Relaxed structures: K on InGaAs2(001)

The contact is strained to fit the semiconductor's face, in one or more orientations, and the learned potential PET-MAD chose the terminations. DFT then relaxed each cell, with the semiconductor's middle held.

A periodic cell with two interfaces (As36Ga17In16K16), relaxed in r2SCAN:
85
Lattice="-8.3083 0 0 -4.1541 -8.3083 0 2.4529 -7.4683 37.2985" pbc="T T T"
Ga -8.308 -4.154 0
Ga -4.154 -4.154 0
Ga -4.154 0 0
Ga 0 0 0
As -10.385 -8.308 1.363
As -6.231 -8.308 1.363
As -6.231 -4.154 1.363
As -2.077 -4.154 1.363
In -10.385 -6.231 2.96
In -6.231 -6.231 2.96
In -6.231 -2.077 2.96
In -2.077 -2.077 2.96
As -8.308 -6.231 4.557
As -4.154 -6.231 4.557
As -8.308 -2.077 4.557
As -4.154 -2.077 4.557
Ga -8.308 -8.308 5.92
Ga -4.154 -8.308 5.92
Ga -8.308 -4.154 5.92
Ga -4.154 -4.154 5.92
As -10.392 -8.385 7.283
As -6.233 -8.251 7.288
As -2.069 -4.158 7.294
As -6.232 -4.143 7.269
In -1.967 -6.305 8.84
In -6.291 -6.159 8.923
In -1.963 -2.024 8.858
In -6.269 -2.14 8.954
As -8.266 -10.27 10.52
As -4.115 -6.297 10.479
As -4.17 -10.385 10.642
As -8.338 -6.341 10.609
Ga -3.19 -4.144 10.862
Ga -0.855 -4.236 11.608
K -6.084 -8.146 11.964
K -10.414 -8.41 12.22
K -6.132 -4.115 12.166
K -6.888 -10.59 13.706
As -0.399 -4.568 14.14
K -3.362 -5.784 14.231
Ga -3.314 -10.935 14.996
As -4.429 -8.784 15.15
As -5.22 -3.185 15.779
K -6.645 -6.339 15.863
K -6.085 -11.097 16.953
K -2.049 -8.69 17.246
K -5.236 -4.274 18.878
K -7.123 -8.281 20.623
K -0.774 -4.849 21.349
K -3.568 -7.949 22.839
K -8.929 -10.758 23.148
As -0.486 -7.547 23.279
K -6.137 -5.604 25.168
K -6.01 -9.454 25.32
K -1.639 -5.166 25.309
Ga -1.374 -8.249 25.584
Ga -1.707 -10.623 26.288
As -3.676 -7.46 26.467
As -7.898 -11.62 26.742
As -3.847 -11.552 26.768
As 0.512 -7.473 26.954
In -7.943 -13.776 28.294
In -3.805 -9.372 28.336
In -3.801 -13.654 28.477
In -7.924 -9.528 28.521
As -9.976 -13.709 29.991
As -5.916 -13.687 30.003
As -5.811 -9.549 30.029
As -1.757 -9.541 30.012
Ga -5.855 -11.622 31.378
Ga -1.701 -11.622 31.378
Ga -5.855 -7.468 31.378
Ga -1.701 -7.468 31.378
As -7.932 -11.622 32.741
As -3.778 -11.622 32.741
As -3.778 -7.468 32.741
As 0.376 -7.468 32.741
In -7.932 -13.7 34.339
In -3.778 -13.7 34.339
In -3.778 -9.545 34.339
In 0.376 -9.545 34.339
As -5.855 -13.7 35.936
As -1.701 -13.7 35.936
As -5.855 -9.545 35.936
As -1.701 -9.545 35.936
